Relaxed structures from a DFT study of MeCpH adsorbed on Ir(111)

They can include metastable forms and reference structures, such as a clean host or a free molecule. Learned potentials proposed many of the starting structures, and made any amorphous part.

A slab (C6H8Ir96), relaxed in rev-vdW-DF2 with the first 64 atoms held:
110
Lattice="10.9144 0 0 -5.4572 9.4522 0 0 0 27.5" pbc="T T F"
Ir 1.364 0.788 6
Ir 4.093 0.788 6
Ir 6.822 0.788 6
Ir 9.55 0.788 6
Ir 0 3.151 6
Ir 2.729 3.151 6
Ir 5.457 3.151 6
Ir 8.186 3.151 6
Ir -1.364 5.514 6
Ir 1.364 5.514 6
Ir 4.093 5.514 6
Ir 6.822 5.514 6
Ir -2.729 7.877 6
Ir 0 7.877 6
Ir 2.729 7.877 6
Ir 5.457 7.877 6
Ir 0 0 8.228
Ir 2.729 0 8.228
Ir 5.457 0 8.228
Ir 8.186 0 8.228
Ir -1.364 2.363 8.228
Ir 1.364 2.363 8.228
Ir 4.093 2.363 8.228
Ir 6.822 2.363 8.228
Ir -2.729 4.726 8.228
Ir 0 4.726 8.228
Ir 2.729 4.726 8.228
Ir 5.457 4.726 8.228
Ir -4.093 7.089 8.228
Ir -1.364 7.089 8.228
Ir 1.364 7.089 8.228
Ir 4.093 7.089 8.228
Ir 0 1.575 10.456
Ir 2.729 1.575 10.456
Ir 5.457 1.575 10.456
Ir 8.186 1.575 10.456
Ir -1.364 3.938 10.456
Ir 1.364 3.938 10.456
Ir 4.093 3.938 10.456
Ir 6.822 3.938 10.456
Ir -2.729 6.301 10.456
Ir 0 6.301 10.456
Ir 2.729 6.301 10.456
Ir 5.457 6.301 10.456
Ir -4.093 8.665 10.456
Ir -1.364 8.665 10.456
Ir 1.364 8.665 10.456
Ir 4.093 8.665 10.456
Ir 1.364 0.788 12.684
Ir 4.093 0.788 12.684
Ir 6.822 0.788 12.684
Ir 9.55 0.788 12.684
Ir 0 3.151 12.684
Ir 2.729 3.151 12.684
Ir 5.457 3.151 12.684
Ir 8.186 3.151 12.684
Ir -1.364 5.514 12.684
Ir 1.364 5.514 12.684
Ir 4.093 5.514 12.684
Ir 6.822 5.514 12.684
Ir -2.729 7.877 12.684
Ir 0 7.877 12.684
Ir 2.729 7.877 12.684
Ir 5.457 7.877 12.684
Ir -1.359 2.36 14.897
Ir 1.369 2.368 14.89
Ir 4.095 2.363 14.9
Ir 6.827 2.356 14.891
Ir -2.718 4.729 14.894
Ir 0.015 4.741 14.909
Ir 2.732 4.739 14.903
Ir 5.457 4.727 14.895
Ir -4.089 7.085 14.903
Ir -1.339 7.086 14.91
Ir 1.372 7.092 14.93
Ir 4.076 7.081 14.909
Ir -2.712 9.44 14.909
Ir 0.012 9.443 14.907
Ir 2.706 9.428 14.934
Ir 5.45 9.441 14.898
Ir 0.016 1.566 17.079
Ir 2.734 1.572 17.079
Ir 5.462 1.603 17.07
Ir 8.213 1.598 17.069
Ir -1.36 3.932 17.079
Ir 1.379 3.895 17.062
Ir 4.113 3.927 17.079
Ir 6.838 3.939 17.075
Ir -2.727 6.288 17.079
Ir 5.479 6.292 17.08
Ir -4.083 8.658 17.08
Ir -1.384 8.682 17.069
Ir 4.131 8.664 17.069
Ir 0.022 6.257 17.154
Ir 2.752 6.272 17.178
Ir 1.379 8.722 17.276
C 2.175 6.387 19.229
C 0.667 6.564 19.166
C 0.449 8.025 19.237
H -0.528 8.451 19.492
C 1.682 8.731 19.456
H 3.746 7.938 19.572
H 2.504 5.463 19.721
H 0.036 5.925 19.8
H 6.322 1.247 19.867
H 8.103 1.176 19.864
C 2.709 7.68 19.854
C 7.188 0.621 20.132
H 2.691 7.593 20.963
H 7.195 0.477 21.229

A slab (C6H8Ir96), relaxed in rev-vdW-DF2 with the first 64 atoms held:
110
Lattice="10.9144 0 0 -5.4572 9.4522 0 0 0 27.5" pbc="T T F"
Ir 1.364 0.788 6
Ir 4.093 0.788 6
Ir 6.822 0.788 6
Ir 9.55 0.788 6
Ir 0 3.151 6
Ir 2.729 3.151 6
Ir 5.457 3.151 6
Ir 8.186 3.151 6
Ir -1.364 5.514 6
Ir 1.364 5.514 6
Ir 4.093 5.514 6
Ir 6.822 5.514 6
Ir -2.729 7.877 6
Ir 0 7.877 6
Ir 2.729 7.877 6
Ir 5.457 7.877 6
Ir 0 0 8.228
Ir 2.729 0 8.228
Ir 5.457 0 8.228
Ir 8.186 0 8.228
Ir -1.364 2.363 8.228
Ir 1.364 2.363 8.228
Ir 4.093 2.363 8.228
Ir 6.822 2.363 8.228
Ir -2.729 4.726 8.228
Ir 0 4.726 8.228
Ir 2.729 4.726 8.228
Ir 5.457 4.726 8.228
Ir -4.093 7.089 8.228
Ir -1.364 7.089 8.228
Ir 1.364 7.089 8.228
Ir 4.093 7.089 8.228
Ir 0 1.575 10.456
Ir 2.729 1.575 10.456
Ir 5.457 1.575 10.456
Ir 8.186 1.575 10.456
Ir -1.364 3.938 10.456
Ir 1.364 3.938 10.456
Ir 4.093 3.938 10.456
Ir 6.822 3.938 10.456
Ir -2.729 6.301 10.456
Ir 0 6.301 10.456
Ir 2.729 6.301 10.456
Ir 5.457 6.301 10.456
Ir -4.093 8.665 10.456
Ir -1.364 8.665 10.456
Ir 1.364 8.665 10.456
Ir 4.093 8.665 10.456
Ir 1.364 0.788 12.684
Ir 4.093 0.788 12.684
Ir 6.822 0.788 12.684
Ir 9.55 0.788 12.684
Ir 0 3.151 12.684
Ir 2.729 3.151 12.684
Ir 5.457 3.151 12.684
Ir 8.186 3.151 12.684
Ir -1.364 5.514 12.684
Ir 1.364 5.514 12.684
Ir 4.093 5.514 12.684
Ir 6.822 5.514 12.684
Ir -2.729 7.877 12.684
Ir 0 7.877 12.684
Ir 2.729 7.877 12.684
Ir 5.457 7.877 12.684
Ir -1.359 2.359 14.898
Ir 1.374 2.371 14.895
Ir 4.098 2.362 14.903
Ir 6.828 2.355 14.893
Ir -2.718 4.724 14.893
Ir 0.015 4.736 14.903
Ir 2.733 4.75 14.92
Ir 5.454 4.728 14.895
Ir -4.09 7.085 14.903
Ir -1.345 7.083 14.913
Ir 1.366 7.088 14.935
Ir 4.075 7.074 14.916
Ir -2.714 9.444 14.899
Ir 0.018 9.438 14.916
Ir 2.725 9.432 14.904
Ir 5.454 9.44 14.896
Ir 0.015 1.566 17.078
Ir 2.741 1.563 17.08
Ir 5.468 1.585 17.077
Ir 8.205 1.582 17.07
Ir -1.362 3.918 17.075
Ir 1.379 3.889 17.056
Ir 4.122 3.921 17.08
Ir 6.835 3.931 17.077
Ir -2.732 6.285 17.077
Ir 5.486 6.285 17.08
Ir -4.075 8.659 17.08
Ir -1.367 8.666 17.073
Ir 4.143 8.673 17.056
Ir -0.019 6.274 17.162
Ir 1.374 8.696 17.188
Ir 2.737 6.3 17.266
C 0.413 6.248 19.247
C 1.888 5.964 19.279
C 2.59 7.215 19.287
C 1.594 8.348 19.302
H -0.615 8.201 19.563
H 8.402 0.558 19.727
H 2.293 5.042 19.702
H -0.216 5.489 19.728
H 3.591 7.339 19.706
C 0.315 7.663 19.815
C 7.461 0.12 20.098
H 6.685 0.898 20.053
H 0.375 7.609 20.926
H 2.15 9.297 21.16
